Relaxed crystal structures

Ca2MgH6 (P-3m1), relaxed in r2SCAN:
{"group": "P-3m1", "cell": {"a": 5.281, "c": 3.853}, "sites": [["Ca", "2d", "1/3", "2/3", 0.7394], ["Mg", "1a", 0, 0, 0], ["H", "6i", 0.1826, 0.8174, 0.2418]]}

YMgH5 (P4/mmm), relaxed in r2SCAN:
{"group": "P4/mmm", "cell": {"a": 3.37, "c": 5.349}, "sites": [["Y", "1a", 0, 0, 0], ["Mg", "1d", 0.5, 0.5, 0.5], ["H", "4i", 0, 0.5, 0.2806], ["H", "1c", 0.5, 0.5, 0]]}

Sr2MgH6 (P-3), relaxed in r2SCAN:
{"group": "P-3", "cell": {"a": 5.545, "c": 4.139}, "sites": [["Sr", "2d", "1/3", "2/3", 0.7362], ["Mg", "1a", 0, 0, 0], ["H", "6g", 0.2182, 0.866, 0.2331]]}
